Relaxed structures: P63/mmc Re(0001) on R-3m B(10-11)

13 cells of Re(0001) on 4 of B(10-11), with [2-750] along [1-210]; the film is strained by +2.5% and −1.3% in the plane and −0.3% along its normal. The learned potential PET-MAD placed the film on the substrate, for up to three pairs of terminations. DFT then relaxed up to 6 Å on each side of the interface, with the rest of the substrate held and the rest of the film rigid, and the same atoms of each slab alone.

The interface (B192Re78), relaxed in r2SCAN+rVV10:
270
Lattice="9.792 0 0 -4.896 8.805 0 0 0 40.32" pbc="T T F"
B 2.449 1.077 6.506
B 7.345 1.077 6.506
B 0.001 5.48 6.506
B 4.897 5.48 6.506
B 2.45 2.673 6.555
B 7.346 2.673 6.555
B 0.002 7.075 6.555
B 4.898 7.075 6.555
B -0.899 1.881 6.944
B 0.896 1.88 6.942
B 3.997 1.881 6.944
B 5.792 1.88 6.942
B -3.347 6.283 6.944
B -1.552 6.282 6.942
B 1.549 6.283 6.944
B 3.344 6.282 6.942
B 1.558 0.407 7.802
B 3.336 0.406 7.803
B 6.454 0.407 7.802
B 8.232 0.406 7.803
B -0.89 4.809 7.802
B 0.888 4.809 7.803
B 4.006 4.809 7.802
B 5.784 4.809 7.803
B -1.572 3.313 7.869
B 1.574 3.313 7.868
B 3.324 3.313 7.869
B 6.47 3.313 7.868
B -4.02 7.715 7.869
B -0.874 7.715 7.868
B 0.876 7.715 7.869
B 4.022 7.715 7.868
B -1.005 1.838 8.734
B 1.007 1.838 8.734
B 3.891 1.838 8.734
B 5.903 1.838 8.734
B -3.453 6.241 8.734
B -1.441 6.24 8.734
B 1.443 6.241 8.734
B 3.455 6.24 8.734
B 2.448 0.91 9.218
B 7.344 0.91 9.218
B 0 5.313 9.218
B 4.896 5.313 9.218
B 2.448 2.693 9.305
B 7.344 2.693 9.305
B 0 7.095 9.305
B 4.896 7.095 9.305
B 0.001 2.365 10.341
B 4.897 2.365 10.341
B -2.447 6.767 10.341
B 2.449 6.767 10.341
B 0 4.169 10.434
B 4.896 4.169 10.434
B -2.448 8.572 10.434
B 2.448 8.572 10.434
B -1.443 3.222 10.917
B 1.443 3.222 10.917
B 3.453 3.222 10.917
B 6.339 3.222 10.917
B -3.891 7.624 10.917
B -1.005 7.624 10.917
B 1.005 7.624 10.917
B 3.891 7.624 10.917
B 1.577 0.247 11.844
B 3.319 0.247 11.844
B 6.473 0.247 11.844
B 8.215 0.247 11.844
B -0.871 1.752 11.764
B 0.871 1.752 11.764
B 4.025 1.752 11.764
B 5.767 1.752 11.764
B -0.871 4.649 11.844
B 0.871 4.649 11.844
B 4.025 4.649 11.844
B 5.767 4.649 11.844
B -3.319 6.155 11.764
B -1.577 6.155 11.764
B 1.577 6.155 11.764
B 3.319 6.155 11.764
B -1.443 3.18 12.691
B 1.443 3.18 12.691
B 3.453 3.18 12.691
B 6.339 3.18 12.691
B -3.891 7.582 12.691
B -1.005 7.582 12.691
B 1.005 7.582 12.691
B 3.891 7.582 12.691
B 0 2.237 13.193
B 4.896 2.237 13.193
B -2.448 6.639 13.193
B 2.448 6.639 13.193
B 0 4.024 13.284
B 4.896 4.024 13.284
B -2.448 8.427 13.284
B 2.448 8.427 13.284
B 2.448 3.739 14.339
B 7.344 3.739 14.339
B 0 8.141 14.339
B 4.896 8.141 14.339
B 0 1.123 14.431
B 4.896 1.123 14.431
B -2.448 5.526 14.431
B 2.448 5.526 14.431
B 1.443 0.18 14.933
B 3.453 0.18 14.933
B 6.339 0.18 14.933
B 8.349 0.18 14.933
B -1.005 4.583 14.933
B 1.005 4.583 14.933
B 3.891 4.583 14.933
B 5.901 4.583 14.933
B -1.577 3.114 15.779
B 1.577 3.114 15.779
B 3.319 3.114 15.779
B 6.473 3.114 15.779
B -4.025 7.516 15.779
B -0.871 7.516 15.779
B 0.871 7.516 15.779
B 4.025 7.516 15.779
B -0.871 1.608 15.86
B 0.871 1.608 15.86
B 4.025 1.608 15.86
B 5.767 1.608 15.86
B -3.319 6.01 15.86
B -1.577 6.01 15.86
B 1.577 6.01 15.86
B 3.319 6.01 15.86
B 1.443 0.139 16.706
B 3.453 0.139 16.706
B 6.339 0.139 16.706
B 8.349 0.139 16.706
B -1.005 4.541 16.706
B 1.005 4.541 16.706
B 3.891 4.541 16.706
B 5.901 4.541 16.706
B 2.462 3.603 17.197
B 7.352 3.597 17.203
B -0.009 8 17.214
B 4.886 8.004 17.203
B 0.013 0.983 17.303
B 4.907 0.98 17.296
B -2.463 5.382 17.294
B 2.442 5.39 17.303
B 7.364 0.674 18.341
B -0.049 5.111 18.33
B 2.482 0.725 18.369
B 2.509 2.481 18.415
B 7.35 2.477 18.436
B 4.887 5.115 18.372
B 4.869 6.901 18.444
B -0.026 6.884 18.458
B 5.888 1.53 18.863
B 0.997 1.557 18.905
B 1.447 5.939 18.907
B 6.365 5.952 18.862
B 8.779 1.524 18.997
B 3.908 1.559 19.029
B -1.453 5.941 19.026
B 3.468 5.971 19.026
B 6.484 0.042 19.728
B 1.571 3.003 19.733
B 0.849 4.472 19.672
B 1.593 0.13 19.796
B 8.213 0.058 19.832
B 6.438 2.975 19.803
B -0.86 4.444 19.805
B 5.774 4.511 19.795
B -3.969 7.415 19.755
B 3.316 0.1 19.88
B -1.618 2.962 19.897
B 3.316 3.025 19.868
B 4.054 4.521 19.87
B 0.885 7.35 19.865
B -0.862 7.378 19.933
B 4.063 7.381 19.95
B 5.806 1.507 20.583
B -3.29 5.94 20.582
B 0.903 1.584 20.68
B 1.52 5.835 20.671
B 8.807 1.535 20.796
B 3.331 5.868 20.804
B 3.933 1.567 20.872
B -1.457 5.868 20.852
B 7.171 0.532 21.215
B 0.154 4.857 21.19
B 2.399 0.651 21.289
B 7.209 2.341 21.286
B 2.252 2.674 21.256
B 5.01 5.157 21.31
B 0.032 6.792 21.34
B 5.401 7.087 21.334
Re 0.256 2.604 22.745
Re 2.145 4.771 22.732
Re 5.587 1.425 22.8
Re -3.042 5.955 22.833
Re 4.04 6.685 22.924
Re -3.818 8.707 22.928
Re 1.477 7.443 22.953
Re -1.213 8.146 22.983
Re 8.293 0.64 23.081
Re 2.958 1.943 23.116
Re 4.777 3.945 23.102
Re -0.525 5.413 23.137
Re 7.465 3.37 23.169
Re 2.528 6.221 25.047
Re -2.734 7.597 25.03
Re 6.685 0.193 25.069
Re 4.084 0.82 25.124
Re 1.375 1.494 25.075
Re -1.188 2.213 25.149
Re 3.235 3.587 25.144
Re 0.668 4.204 25.066
Re 5.187 5.576 25.083
Re -0.052 6.968 25.134
Re 4.411 8.227 25.136
Re 5.926 2.848 25.16
Re -2.004 4.956 25.233
Re 8.228 0.634 27.386
Re 5.59 1.301 27.437
Re 2.957 1.99 27.375
Re 0.324 2.671 27.416
Re 7.465 3.34 27.401
Re 4.825 4.031 27.379
Re 2.19 4.716 27.42
Re -0.434 5.374 27.385
Re -3.083 6.077 27.43
Re 4.072 6.732 27.395
Re 1.447 7.406 27.378
Re -1.195 8.079 27.388
Re -3.822 8.773 27.384
Re 6.688 0.156 29.552
Re 4.052 0.833 29.552
Re 1.415 1.511 29.552
Re 8.571 2.188 29.552
Re 5.935 2.865 29.552
Re 3.298 3.543 29.552
Re 0.662 4.22 29.552
Re -1.974 4.897 29.552
Re 5.182 5.575 29.552
Re 2.545 6.252 29.552
Re -0.091 6.929 29.552
Re -2.727 7.606 29.552
Re 4.428 8.284 29.552
Re 8.205 0.617 31.807
Re 5.569 1.294 31.807
Re 2.933 1.971 31.807
Re 0.296 2.649 31.807
Re 7.452 3.326 31.807
Re 4.816 4.003 31.807
Re 2.179 4.681 31.807
Re -0.457 5.358 31.807
Re -3.093 6.035 31.807
Re 4.062 6.713 31.807
Re 1.426 7.39 31.807
Re -1.21 8.067 31.807
Re -3.847 8.745 31.807
Re 6.684 0.152 33.912
Re 4.048 0.829 33.912
Re 1.411 1.506 33.912
Re 8.567 2.184 33.912
Re 5.931 2.861 33.912
Re 3.294 3.538 33.912
Re 0.658 4.216 33.912
Re -1.978 4.893 33.912
Re 5.177 5.57 33.912
Re 2.541 6.248 33.912
Re -0.095 6.925 33.912
Re -2.731 7.602 33.912
Re 4.424 8.28 33.912

The strained slab of P63/mmc Re(0001) alone (Re78), relaxed in r2SCAN+rVV10:
78
Lattice="9.792 0 0 -4.896 8.805 0 0 0 24" pbc="T T F"
Re 8.243 0.668 6.572
Re 5.606 1.346 6.572
Re 2.97 2.023 6.572
Re 0.334 2.7 6.572
Re 7.49 3.378 6.572
Re 4.853 4.055 6.572
Re 2.217 4.732 6.572
Re -0.419 5.41 6.572
Re -3.056 6.087 6.572
Re 4.1 6.764 6.572
Re 1.464 7.441 6.572
Re -1.173 8.119 6.572
Re -3.809 8.796 6.572
Re 6.716 0.209 8.648
Re 4.08 0.887 8.648
Re 1.444 1.564 8.648
Re -1.193 2.241 8.648
Re 5.963 2.918 8.648
Re 3.327 3.596 8.648
Re 0.69 4.273 8.648
Re -1.946 4.95 8.648
Re 5.21 5.628 8.648
Re 2.574 6.305 8.648
Re -0.063 6.982 8.648
Re -2.699 7.66 8.648
Re 4.457 8.337 8.648
Re 8.254 0.661 10.953
Re 5.617 1.338 10.953
Re 2.981 2.015 10.953
Re 0.345 2.692 10.953
Re 7.501 3.37 10.953
Re 4.864 4.047 10.953
Re 2.228 4.724 10.953
Re -0.408 5.402 10.953
Re -3.045 6.079 10.953
Re 4.111 6.756 10.953
Re 1.475 7.434 10.953
Re -1.162 8.111 10.953
Re -3.798 8.788 10.953
Re 6.713 0.18 13.099
Re 4.076 0.857 13.099
Re 1.44 1.535 13.099
Re -1.196 2.212 13.099
Re 5.959 2.889 13.099
Re 3.323 3.567 13.099
Re 0.687 4.244 13.099
Re -1.949 4.921 13.099
Re 5.206 5.599 13.099
Re 2.57 6.276 13.099
Re -0.066 6.953 13.099
Re -2.703 7.63 13.099
Re 4.453 8.308 13.099
Re 8.23 0.641 15.353
Re 5.593 1.318 15.353
Re 2.957 1.995 15.353
Re 0.321 2.673 15.353
Re 7.476 3.35 15.353
Re 4.84 4.027 15.353
Re 2.204 4.705 15.353
Re -0.432 5.382 15.353
Re -3.069 6.059 15.353
Re 4.087 6.737 15.353
Re 1.451 7.414 15.353
Re -1.186 8.091 15.353
Re -3.822 8.768 15.353
Re 6.708 0.176 17.459
Re 4.072 0.853 17.459
Re 1.436 1.53 17.459
Re -1.2 2.208 17.459
Re 5.955 2.885 17.459
Re 3.319 3.562 17.459
Re 0.683 4.24 17.459
Re -1.954 4.917 17.459
Re 5.202 5.594 17.459
Re 2.566 6.272 17.459
Re -0.071 6.949 17.459
Re -2.707 7.626 17.459
Re 4.449 8.304 17.459
